Relaxed structures: amorphous Al0.9Nd0.1O0.91N0.39 on GaN

The learned potential PET-MAD made the insulator by melting and quenching. DFT then relaxed each cell, the stacks only partly.

A periodic stack with two interfaces, and hydrogen caps where the channel is cut (Al54Ga120H18N146Nd6O60), relaxed in r2SCAN:
404
Lattice="9.5674 5.5237 0 -9.5674 5.5237 0 0 0 47.472" pbc="T T T"
Ga -1.581 2.816 0.026
Ga 3.209 5.535 0.008
Ga -6.366 5.581 0.024
Ga -1.617 8.303 0.003
Ga -4.787 2.78 0.084
Ga 0.009 5.544 0.099
Ga 6.358 5.592 0.064
N -0.024 1.823 0.588
N 3.213 1.89 0.645
N -4.777 4.649 0.649
N 1.59 4.572 0.646
N 7.964 4.63 0.602
N -7.972 4.659 0.609
N -3.19 7.38 0.632
N 0.005 7.409 0.589
N -3.154 1.883 0.68
N -1.608 4.638 0.661
N 4.815 4.627 0.651
N 3.188 7.376 0.693
Ga -3.185 1.847 2.619
Ga 0 1.834 2.566
Ga 3.195 1.851 2.583
Ga -7.974 4.61 2.563
Ga -4.783 4.614 2.594
Ga -1.603 4.609 2.606
Ga 1.6 4.593 2.591
Ga 4.785 4.601 2.592
Ga 7.976 4.609 2.577
Ga -3.195 7.366 2.577
Ga 0.005 7.378 2.572
Ga 3.182 7.366 2.601
N 0 0 3.237
N -4.784 2.762 3.237
N -1.595 2.762 3.237
N 1.595 2.762 3.237
N 4.784 2.762 3.237
N -6.378 5.524 3.237
N -3.189 5.524 3.237
N 0 5.524 3.237
N 3.189 5.524 3.237
N 6.378 5.524 3.237
N -1.595 8.286 3.237
N 1.595 8.286 3.237
Ga 0 0 5.194
Ga -4.784 2.762 5.194
Ga -1.595 2.762 5.194
Ga 1.595 2.762 5.194
Ga 4.784 2.762 5.194
Ga -6.378 5.524 5.194
Ga -3.189 5.524 5.194
Ga 0 5.524 5.194
Ga 3.189 5.524 5.194
Ga 6.378 5.524 5.194
Ga -1.595 8.286 5.194
Ga 1.595 8.286 5.194
N -3.189 1.841 5.835
N 0 1.841 5.835
N 3.189 1.841 5.835
N -7.973 4.603 5.835
N -4.784 4.603 5.835
N -1.595 4.603 5.835
N 1.595 4.603 5.835
N 4.784 4.603 5.835
N 7.973 4.603 5.835
N -3.189 7.365 5.835
N 0 7.365 5.835
N 3.189 7.365 5.835
Ga -3.189 1.841 7.791
Ga 0 1.841 7.791
Ga 3.189 1.841 7.791
Ga -7.973 4.603 7.791
Ga -4.784 4.603 7.791
Ga -1.595 4.603 7.791
Ga 1.595 4.603 7.791
Ga 4.784 4.603 7.791
Ga 7.973 4.603 7.791
Ga -3.189 7.365 7.791
Ga 0 7.365 7.791
Ga 3.189 7.365 7.791
N 0 0 8.432
N -4.784 2.762 8.432
N -1.595 2.762 8.432
N 1.595 2.762 8.432
N 4.784 2.762 8.432
N -6.378 5.524 8.432
N -3.189 5.524 8.432
N 0 5.524 8.432
N 3.189 5.524 8.432
N 6.378 5.524 8.432
N -1.595 8.286 8.432
N 1.595 8.286 8.432
Ga 0 0 10.389
Ga -4.784 2.762 10.389
Ga -1.595 2.762 10.389
Ga 1.595 2.762 10.389
Ga 4.784 2.762 10.389
Ga -6.378 5.524 10.389
Ga -3.189 5.524 10.389
Ga 0 5.524 10.389
Ga 3.189 5.524 10.389
Ga 6.378 5.524 10.389
Ga -1.595 8.286 10.389
Ga 1.595 8.286 10.389
N -3.189 1.841 11.029
N 0 1.841 11.029
N 3.189 1.841 11.029
N -7.973 4.603 11.029
N -4.784 4.603 11.029
N -1.595 4.603 11.029
N 1.595 4.603 11.029
N 4.784 4.603 11.029
N 7.973 4.603 11.029
N -3.189 7.365 11.029
N 0 7.365 11.029
N 3.189 7.365 11.029
H -3.189 1.841 12.049
H 0 1.841 12.049
H 3.189 1.841 12.049
H -7.973 4.603 12.049
H -1.595 4.603 12.049
H 4.784 4.603 12.049
H -3.189 7.365 12.049
H 0 7.365 12.049
H 3.189 7.365 12.049
H -3.189 1.841 16.009
H 0 1.841 16.009
H 3.189 1.841 16.009
H -7.973 4.603 16.009
H -1.595 4.603 16.009
H 4.784 4.603 16.009
H -3.189 7.365 16.009
H 0 7.365 16.009
H 3.189 7.365 16.009
N -3.189 1.841 17.029
N 0 1.841 17.029
N 3.189 1.841 17.029
N -7.973 4.603 17.029
N -4.784 4.603 17.029
N -1.595 4.603 17.029
N 1.595 4.603 17.029
N 4.784 4.603 17.029
N 7.973 4.603 17.029
N -3.189 7.365 17.029
N 0 7.365 17.029
N 3.189 7.365 17.029
Ga 0 0 17.669
Ga -4.784 2.762 17.669
Ga -1.595 2.762 17.669
Ga 1.595 2.762 17.669
Ga 4.784 2.762 17.669
Ga -6.378 5.524 17.669
Ga -3.189 5.524 17.669
Ga 0 5.524 17.669
Ga 3.189 5.524 17.669
Ga 6.378 5.524 17.669
Ga -1.595 8.286 17.669
Ga 1.595 8.286 17.669
N 0 0 19.626
N -4.784 2.762 19.626
N -1.595 2.762 19.626
N 1.595 2.762 19.626
N 4.784 2.762 19.626
N -6.378 5.524 19.626
N -3.189 5.524 19.626
N 0 5.524 19.626
N 3.189 5.524 19.626
N 6.378 5.524 19.626
N -1.595 8.286 19.626
N 1.595 8.286 19.626
Ga -3.189 1.841 20.266
Ga 0 1.841 20.266
Ga 3.189 1.841 20.266
Ga -7.973 4.603 20.266
Ga -4.784 4.603 20.266
Ga -1.595 4.603 20.266
Ga 1.595 4.603 20.266
Ga 4.784 4.603 20.266
Ga 7.973 4.603 20.266
Ga -3.189 7.365 20.266
Ga 0 7.365 20.266
Ga 3.189 7.365 20.266
N -3.189 1.841 22.223
N 0 1.841 22.223
N 3.189 1.841 22.223
N -7.973 4.603 22.223
N -4.784 4.603 22.223
N -1.595 4.603 22.223
N 1.595 4.603 22.223
N 4.784 4.603 22.223
N 7.973 4.603 22.223
N -3.189 7.365 22.223
N 0 7.365 22.223
N 3.189 7.365 22.223
Ga 0 0 22.863
Ga -4.784 2.762 22.863
Ga -1.595 2.762 22.863
Ga 1.595 2.762 22.863
Ga 4.784 2.762 22.863
Ga -6.378 5.524 22.863
Ga -3.189 5.524 22.863
Ga 0 5.524 22.863
Ga 3.189 5.524 22.863
Ga 6.378 5.524 22.863
Ga -1.595 8.286 22.863
Ga 1.595 8.286 22.863
N 0 0 24.82
N -4.784 2.762 24.82
N -1.595 2.762 24.82
N 1.595 2.762 24.82
N 4.784 2.762 24.82
N -6.378 5.524 24.82
N -3.189 5.524 24.82
N 0 5.524 24.82
N 3.189 5.524 24.82
N 6.378 5.524 24.82
N -1.595 8.286 24.82
N 1.595 8.286 24.82
Ga 1.598 4.608 25.444
Ga -6.37 7.362 25.448
Ga -3.184 7.354 25.447
Ga -0.005 1.824 25.467
Ga -4.782 4.602 25.471
Ga -1.604 4.598 25.451
Ga 4.792 4.608 25.457
Ga 7.973 4.606 25.478
Ga 0.002 7.364 25.468
Ga 3.185 7.369 25.498
Ga 6.363 7.365 25.465
Ga 1.591 10.127 25.51
N 0.009 1.77 27.41
N -4.799 4.604 27.407
N -1.614 4.57 27.375
N 1.61 4.601 27.406
N 4.813 4.608 27.418
N -3.174 7.323 27.38
N -0.011 7.337 27.428
N 6.311 7.349 27.395
N -6.352 7.375 27.404
N -1.605 10.106 27.434
N 3.155 7.341 27.476
N 1.606 10.11 27.505
Ga 1.572 2.734 27.934
Ga -1.621 2.705 28.033
Ga -6.358 5.536 28.048
Ga -0.033 5.479 27.983
Ga 3.222 5.502 28.037
Ga -4.712 8.284 28.009
Ga -1.614 8.253 28.013
Ga -3.202 5.479 28.094
Ga 6.396 5.547 28.066
Ga 4.758 8.296 28.139
Ga 1.571 8.256 28.159
Ga -0.01 10.996 28.213
O 1.864 2.849 29.813
O -0.005 5.033 29.826
N -1.698 2.621 29.856
O -5.209 3.044 29.881
O -1.703 8.137 29.931
N -4.535 8.349 29.944
O 3.285 5.198 29.968
N -3.163 5.46 30.011
O 6.352 5.591 30.013
O -6.172 5.932 29.967
O 1.111 8.191 29.967
N -0.268 10.795 30.104
Al 3.421 2.146 30.424
Al -1.667 4.318 30.43
Al 1.602 4.521 30.473
Al -1.609 0.99 30.61
Al 5 4.591 30.629
Al -3.107 7.237 30.598
Al -0.333 9.015 30.657
Al -5.103 4.528 30.779
O -6.647 4.229 31.838
Nd -8.216 6.082 31.865
Nd 2.065 7.601 32
O 2.912 2.41 32.076
O 1.554 5.167 32.062
O -0.864 1.396 32.213
O -1.626 4.277 32.198
O 5.052 4.281 32.35
O -4.336 4.564 32.405
O -2.992 7.11 32.401
O -0.047 8.685 32.406
Al -2.869 5.345 33.011
Al -1.228 2.814 33.194
Al 3.656 3.593 33.231
Al -5.796 4.497 33.526
Al 1.253 5.041 33.807
Al -3.382 8.423 33.757
O -7.23 5.569 33.855
O 7.55 4.385 33.952
O 0.342 3.445 34.052
O 3.151 8.337 34.132
O 0.776 6.753 34.153
Al -0.798 8.408 34.184
N 2.96 4.883 34.446
N -2.384 2.035 34.531
N 4.514 2.637 34.534
O -2.164 4.896 34.574
O -4.747 5.386 34.741
Al 7.965 5.892 34.883
O 0.147 0.864 35.084
N -2.326 7.604 35.087
Al -8.211 5.111 35.205
Nd 4.702 6.779 35.316
Al 1.751 7.764 35.275
N 0.407 9.074 35.49
Al 0.751 2.506 35.589
Al -2.034 3.457 35.652
Al -5.729 6.646 35.674
Al 3.64 3.767 35.787
Al -3.249 5.807 35.783
O -6.881 5.131 36.318
N 2.428 2.409 36.368
O 2.777 7.205 36.549
O -0.539 3.207 36.574
O 7.766 5.343 36.634
Al -3.336 8.338 36.562
O -3.043 4.271 36.792
N 5.061 4.438 36.842
N -4.313 6.832 36.968
Al -0.662 9.464 37.034
Al 6.301 5.623 37.725
N 5.414 7.275 37.657
O -1.902 8.426 37.775
Al -7.246 4.56 37.922
Al 3.542 7.118 38.226
O 0.546 9.998 38.172
Al 2.369 2.023 38.257
Al -3.45 3.437 38.321
Al -0.382 3.528 38.354
O 0.246 5.069 38.694
Al -4.802 6.532 38.739
O 0.69 2.159 38.764
Al 4.358 4.402 38.845
O 3.061 8.736 38.763
O 3.817 2.754 38.967
N -6.691 5.9 38.999
O -4.296 4.801 39.075
O -1.914 3.259 39.19
N 3.104 5.645 39.191
N 6.213 4.678 39.361
Al -2.37 8.59 39.505
Al 1.442 5.306 39.919
O -3.539 7.265 39.997
Al -5.703 4.282 40.067
Nd -9.036 5.775 40.123
N -1.109 9.032 40.808
O -1.447 1.02 40.911
O -4.772 3.052 40.944
O 1.107 3.872 41.005
Al 6.83 5.404 40.958
O 0.855 6.59 41.152
O 2.003 9.556 41.226
O -5.514 5.802 41.434
Al 0.617 8.351 41.378
Nd -1.507 3.191 41.569
Al -4.126 6.846 41.615
O 5.422 5.848 41.843
Al 4.96 7.543 42.298
Al -6.589 4.887 42.529
Al 1.61 3.346 42.563
Al -1.685 8.57 42.577
Al 0.331 6.17 42.861
O 0.289 2.231 43.001
N -3.174 7.516 42.953
O -3.067 2.418 43.223
O 3.165 2.713 43.206
O -1.091 5.081 43.184
N 0.081 8.098 43.187
O 7.316 4.566 43.306
O 1.536 4.926 43.439
O 3.769 6.931 43.42
O -5.378 4.191 43.483
O -7.971 5.376 43.528
Nd 4.608 4.702 43.727
Al 0.676 1.218 44.406
Al 0.865 9.381 44.447
Al -3.242 7.398 44.814
Al 3.334 2.022 44.921
Al -3.163 2.1 44.948
Al -1.546 4.713 44.871
Al -4.815 4.585 45.043
Al 7.731 4.71 44.98
Al 3.282 7.373 45.039
Al 1.599 4.573 45.181
N -3.135 5.568 45.437
N -0.157 10.861 45.386
N 1.633 2.613 45.482
N 4.868 2.812 45.474
N 1.894 8.428 45.542
O -1.745 3.008 45.575
N 3.092 5.551 45.62
O -6.031 5.831 45.621
O 6.477 5.871 45.565
O -1.941 8.516 45.597
N -4.703 2.802 45.681
O -0.017 5.184 45.712
Ga 0 11.031 47.342
Ga 1.588 2.709 47.435
Ga 4.811 2.816 47.374
Ga -3.188 5.558 47.418
Ga 1.645 8.329 47.364
